Relaxed crystal structures

CaV2O6·4H2O (P-1), relaxed in r2SCAN:
{"group": "P-1", "cell": {"a": 6.855, "b": 8.402, "c": 8.684, "alpha": 66.19, "beta": 78.64, "gamma": 65.87}, "sites": [["Ca", "2i", 0.1518, 0.3388, 0.3493], ["V", "2i", 0.1054, 0.1191, 0.8309], ["V", "2i", 0.3629, 0.9376, 0.1694], ["O", "2i", 0.0162, 0.6646, 0.1822], ["O", "2i", 0.0791, 1.0059, 0.1156], ["O", "2i", 0.1197, 0.6834, 0.779], ["O", "2i", 0.182, 0.1259, 0.636], ["O", "2i", 0.2122, 0.5152, 0.5085], ["O", "2i", 0.3065, 0.0297, 0.316], ["O", "2i", 0.2992, 0.3821, 0.064], ["O", "2i", 0.3772, 0.0133, 0.9164], ["O", "2i", 0.4513, 0.71, 0.264], ["O", "2i", 0.4586, 0.7857, 0.6159], ["H", "2i", 0.0483, 0.7883, 0.8183], ["H", "2i", 0.2479, 0.7048, 0.7152], ["H", "2i", 0.2295, 0.4909, 0.9664], ["H", "2i", 0.2832, 0.5941, 0.4219], ["H", "2i", 0.3185, 0.4325, 0.5949], ["H", "2i", 0.4324, 0.3129, 0.0199], ["H", "2i", 0.4174, 0.8507, 0.4973], ["H", "2i", 0.3967, 0.8939, 0.6514]]}

KVO3·H2O (P212121), relaxed in r2SCAN:
{"group": "P2_12_12_1", "cell": {"a": 8.056, "b": 3.649, "c": 13.569}, "sites": [["K", "4a", 0.2414, 0.7355, 0.5292], ["V", "4a", 0.0745, 0.2343, 0.3325], ["O", "4a", 0.2769, 0.2219, 0.3454], ["O", "4a", 0.9948, 0.2404, 0.4444], ["O", "4a", 0.9686, 0.2345, 0.1994], ["O", "4a", 0.6193, 0.2855, 0.3351], ["H", "4a", 0.4982, 0.2763, 0.3372], ["H", "4a", 0.6466, 0.3704, 0.2695]]}

KLi2VSi4O12 (C2), relaxed in r2SCAN:
{"group": "C2", "cell": {"a": 5.205, "b": 9.011, "c": 10.029, "beta": 100.47}, "sites": [["K", "2a", 0, 0.5, 0], ["Li", "2b", 0, 0.0075, 0.5], ["Li", "2b", 0, 0.6689, 0.5], ["V", "2b", 0, 0.361, 0.5], ["Si", "4c", 0.0788, 0.1681, 0.2327], ["Si", "4c", 0.0847, 0.8327, 0.2293], ["O", "4c", 0.0607, 0.0006, 0.1676], ["O", "4c", 0.3095, 0.2505, 0.1689], ["O", "4c", 0.3064, 0.7493, 0.1599], ["O", "4c", 0.1196, 0.1705, 0.3928], ["O", "4c", 0.1506, 0.8283, 0.3914], ["O", "4c", 0.1016, 0.4744, 0.391]]}

CsLi4Mg2V3Si12O36 (C2), relaxed in r2SCAN:
{"group": "C2", "cell": {"a": 15.709, "b": 9.073, "c": 10.88, "beta": 99.8}, "sites": [["Cs", "2a", 0, 0.5018, 0], ["Li", "2b", 0, 0.005, 0.5], ["Li", "4c", 0.3355, 0.0122, 0.5022], ["Li", "2b", 0, 0.67, 0.5], ["Mg", "4c", 0.3325, 0.6682, 0.501], ["V", "2b", 0, 0.3636, 0.5], ["V", "4c", 0.3369, 0.3585, 0.4977], ["Si", "4c", 0.0294, 0.1674, 0.2497], ["Si", "4c", 0.362, 0.1694, 0.2518], ["Si", "4c", 0.6963, 0.1681, 0.2495], ["Si", "4c", 0.0314, 0.8328, 0.2481], ["Si", "4c", 0.3644, 0.8323, 0.2471], ["Si", "4c", 0.6981, 0.8316, 0.245], ["O", "4c", 0.0232, 0.0001, 0.1983], ["O", "4c", 0.3587, 0.001, 0.1997], ["O", "4c", 0.6882, 0.0003, 0.1965], ["O", "4c", 0.107, 0.2503, 0.1953], ["O", "4c", 0.4424, 0.2458, 0.1996], ["O", "4c", 0.775, 0.2485, 0.1976], ["O", "4c", 0.1063, 0.7487, 0.1895], ["O", "4c", 0.4414, 0.7537, 0.1894], ["O", "4c", 0.774, 0.7516, 0.1874], ["O", "4c", 0.0447, 0.1711, 0.4004], ["O", "4c", 0.3731, 0.1753, 0.4016], ["O", "4c", 0.7113, 0.1714, 0.4], ["O", "4c", 0.0534, 0.8283, 0.4001], ["O", "4c", 0.3856, 0.8238, 0.3995], ["O", "4c", 0.7186, 0.824, 0.3971], ["O", "4c", 0.0362, 0.4762, 0.4027], ["O", "4c", 0.3703, 0.4796, 0.402], ["O", "4c", 0.704, 0.4749, 0.4086]]}

RbLi5Mg3V4Si16O48 (P-1), relaxed in r2SCAN:
{"group": "P-1", "cell": {"a": 10.504, "b": 10.479, "c": 10.696, "alpha": 80.48, "beta": 81.57, "gamma": 120.03}, "sites": [["Rb", "1a", 0, 0, 0], ["Mg", "1b", 0, 0, 0.5], ["Li", "1g", 0, 0.5, 0.5], ["Li", "1f", 0.5, 0, 0.5], ["Li", "1h", 0.5, 0.5, 0.5], ["Mg", "2i", 0.1628, 0.3392, 0.5017], ["Li", "2i", 0.1647, 0.8341, 0.5001], ["V", "2i", 0.3185, 0.1789, 0.5067], ["V", "2i", 0.3168, 0.6842, 0.5029], ["Si", "2i", 0.0897, 0.2578, 0.2374], ["Si", "2i", 0.5914, 0.2607, 0.2331], ["Si", "2i", 0.0871, 0.7549, 0.2402], ["Si", "2i", 0.5937, 0.7628, 0.2287], ["Si", "2i", 0.2592, 0.0945, 0.2335], ["Si", "2i", 0.7548, 0.0868, 0.2395], ["Si", "2i", 0.2618, 0.5974, 0.2314], ["Si", "2i", 0.7558, 0.5876, 0.2361], ["O", "2i", 0.1889, 0.1917, 0.1763], ["O", "2i", 0.6876, 0.1881, 0.1886], ["O", "2i", 0.1919, 0.6953, 0.1803], ["O", "2i", 0.6937, 0.6942, 0.1807], ["O", "2i", 0.1904, 0.4429, 0.1848], ["O", "2i", 0.6932, 0.4444, 0.1737], ["O", "2i", 0.1848, 0.942, 0.1839], ["O", "2i", 0.7004, 0.9472, 0.17], ["O", "2i", 0.4418, 0.1925, 0.1788], ["O", "2i", 0.9396, 0.1904, 0.1825], ["O", "2i", 0.4452, 0.6964, 0.174], ["O", "2i", 0.9404, 0.6968, 0.1788], ["O", "2i", 0.0424, 0.2018, 0.3957], ["O", "2i", 0.5375, 0.215, 0.3955], ["O", "2i", 0.0329, 0.7, 0.397], ["O", "2i", 0.5442, 0.7159, 0.3909], ["O", "2i", 0.2123, 0.0485, 0.3949], ["O", "2i", 0.6978, 0.0184, 0.398], ["O", "2i", 0.2225, 0.5487, 0.393], ["O", "2i", 0.701, 0.5286, 0.3958], ["O", "2i", 0.365, 0.3423, 0.4043], ["O", "2i", 0.3668, 0.8453, 0.399], ["O", "2i", 0.8406, 0.3606, 0.3956], ["O", "2i", 0.8481, 0.8663, 0.3972]]}

RbLiMg2Al2V4Si16O48 (P-1), relaxed in r2SCAN:
{"group": "P-1", "cell": {"a": 10.435, "b": 10.441, "c": 10.7, "alpha": 81.14, "beta": 81.09, "gamma": 119.76}, "sites": [["Rb", "1a", 0, 0, 0], ["Li", "1b", 0, 0, 0.5], ["Mg", "2i", 0.1611, 0.3414, 0.5025], ["Al", "2i", 0.1713, 0.842, 0.4988], ["V", "2i", 0.3226, 0.1884, 0.5023], ["V", "2i", 0.3116, 0.6839, 0.508], ["Si", "2i", 0.0862, 0.2602, 0.2402], ["Si", "2i", 0.5985, 0.2674, 0.2306], ["Si", "2i", 0.1039, 0.7698, 0.2334], ["Si", "2i", 0.599, 0.7618, 0.2343], ["Si", "2i", 0.2666, 0.0982, 0.2327], ["Si", "2i", 0.7602, 0.0909, 0.2383], ["Si", "2i", 0.2694, 0.5993, 0.2351], ["Si", "2i", 0.77, 0.5901, 0.2336], ["O", "2i", 0.1814, 0.1847, 0.1913], ["O", "2i", 0.682, 0.1807, 0.188], ["O", "2i", 0.201, 0.6984, 0.1825], ["O", "2i", 0.6997, 0.692, 0.1876], ["O", "2i", 0.1958, 0.4435, 0.1893], ["O", "2i", 0.7123, 0.4497, 0.1663], ["O", "2i", 0.2059, 0.9548, 0.1696], ["O", "2i", 0.7075, 0.9461, 0.1757], ["O", "2i", 0.4486, 0.2094, 0.1763], ["O", "2i", 0.9449, 0.2006, 0.1742], ["O", "2i", 0.4532, 0.697, 0.1754], ["O", "2i", 0.955, 0.7071, 0.1759], ["O", "2i", 0.0215, 0.204, 0.3998], ["O", "2i", 0.5451, 0.2284, 0.3915], ["O", "2i", 0.0567, 0.738, 0.3911], ["O", "2i", 0.5442, 0.7249, 0.3945], ["O", "2i", 0.222, 0.0367, 0.3946], ["O", "2i", 0.7224, 0.0381, 0.3972], ["O", "2i", 0.2308, 0.5528, 0.3948], ["O", "2i", 0.7266, 0.5263, 0.3899], ["O", "2i", 0.3517, 0.3346, 0.3929], ["O", "2i", 0.3499, 0.8431, 0.4028], ["O", "2i", 0.8437, 0.3395, 0.3952], ["O", "2i", 0.8434, 0.8585, 0.3998]]}

RbMg4AlV4Si16O48 (P-1), relaxed in r2SCAN:
{"group": "P-1", "cell": {"a": 10.461, "b": 10.496, "c": 10.864, "alpha": 80.33, "beta": 81.44, "gamma": 120.18}, "sites": [["Rb", "1a", 0, 0, 0], ["Al", "1b", 0, 0, 0.5], ["Mg", "2i", 0.1591, 0.3396, 0.5067], ["Mg", "2i", 0.1811, 0.8442, 0.4927], ["V", "2i", 0.3276, 0.1949, 0.506], ["V", "2i", 0.3157, 0.6781, 0.5086], ["Si", "2i", 0.0815, 0.2562, 0.241], ["Si", "2i", 0.5841, 0.2598, 0.2395], ["Si", "2i", 0.0973, 0.7632, 0.2351], ["Si", "2i", 0.6016, 0.7601, 0.2296], ["Si", "2i", 0.2505, 0.0951, 0.2314], ["Si", "2i", 0.7474, 0.0819, 0.2473], ["Si", "2i", 0.2661, 0.5973, 0.241], ["Si", "2i", 0.7664, 0.5877, 0.2324], ["O", "2i", 0.178, 0.1901, 0.1768], ["O", "2i", 0.6668, 0.1718, 0.2044], ["O", "2i", 0.2061, 0.7035, 0.1867], ["O", "2i", 0.7079, 0.6992, 0.1791], ["O", "2i", 0.1845, 0.4403, 0.199], ["O", "2i", 0.6976, 0.4427, 0.1729], ["O", "2i", 0.1915, 0.9505, 0.1723], ["O", "2i", 0.7016, 0.9456, 0.176], ["O", "2i", 0.4343, 0.1987, 0.1858], ["O", "2i", 0.9329, 0.1986, 0.1859], ["O", "2i", 0.4503, 0.688, 0.1797], ["O", "2i", 0.9524, 0.695, 0.1727], ["O", "2i", 0.03, 0.1875, 0.3999], ["O", "2i", 0.5274, 0.2251, 0.3981], ["O", "2i", 0.0461, 0.7267, 0.389], ["O", "2i", 0.5577, 0.7146, 0.3896], ["O", "2i", 0.1916, 0.04, 0.392], ["O", "2i", 0.708, 0.0159, 0.4024], ["O", "2i", 0.2297, 0.5478, 0.3985], ["O", "2i", 0.7189, 0.5309, 0.3882], ["O", "2i", 0.3539, 0.3401, 0.3984], ["O", "2i", 0.3674, 0.8358, 0.3975], ["O", "2i", 0.8316, 0.3436, 0.3913], ["O", "2i", 0.8629, 0.8759, 0.4113]]}

KLi3Mg4V4Si16O48 (P-1), relaxed in r2SCAN:
{"group": "P-1", "cell": {"a": 10.505, "b": 10.5, "c": 10.681, "alpha": 78.76, "beta": 79.36, "gamma": 120.16}, "sites": [["K", "1a", 0, 0, 0], ["Li", "1b", 0, 0, 0.5], ["Li", "1g", 0, 0.5, 0.5], ["Li", "1f", 0.5, 0, 0.5], ["Mg", "2i", 0.1701, 0.3406, 0.4999], ["Mg", "2i", 0.1641, 0.8385, 0.5007], ["V", "2i", 0.3239, 0.1882, 0.5009], ["V", "2i", 0.3135, 0.6792, 0.5076], ["Si", "2i", 0.1127, 0.2803, 0.2294], ["Si", "2i", 0.6184, 0.2841, 0.2199], ["Si", "2i", 0.1106, 0.7805, 0.2284], ["Si", "2i", 0.6121, 0.7808, 0.2288], ["Si", "2i", 0.2854, 0.1192, 0.2237], ["Si", "2i", 0.7793, 0.109, 0.229], ["Si", "2i", 0.2826, 0.6189, 0.2247], ["Si", "2i", 0.7783, 0.6065, 0.2293], ["O", "2i", 0.2198, 0.2214, 0.1702], ["O", "2i", 0.7179, 0.2148, 0.1734], ["O", "2i", 0.2184, 0.7222, 0.1715], ["O", "2i", 0.7149, 0.7142, 0.1809], ["O", "2i", 0.2156, 0.4697, 0.1749], ["O", "2i", 0.7247, 0.4725, 0.1601], ["O", "2i", 0.2132, 0.9711, 0.1716], ["O", "2i", 0.7277, 0.9701, 0.1633], ["O", "2i", 0.473, 0.2202, 0.1644], ["O", "2i", 0.9689, 0.2151, 0.1703], ["O", "2i", 0.4708, 0.7215, 0.1688], ["O", "2i", 0.9683, 0.7265, 0.1666], ["O", "2i", 0.0468, 0.2141, 0.3927], ["O", "2i", 0.5528, 0.2254, 0.3874], ["O", "2i", 0.0444, 0.7156, 0.3915], ["O", "2i", 0.5464, 0.7298, 0.3936], ["O", "2i", 0.2304, 0.0558, 0.3897], ["O", "2i", 0.7116, 0.0369, 0.393], ["O", "2i", 0.2263, 0.5565, 0.3913], ["O", "2i", 0.7208, 0.5309, 0.3912], ["O", "2i", 0.3708, 0.3494, 0.3905], ["O", "2i", 0.3696, 0.8505, 0.4005], ["O", "2i", 0.8553, 0.3682, 0.3928], ["O", "2i", 0.8457, 0.8641, 0.3949]]}
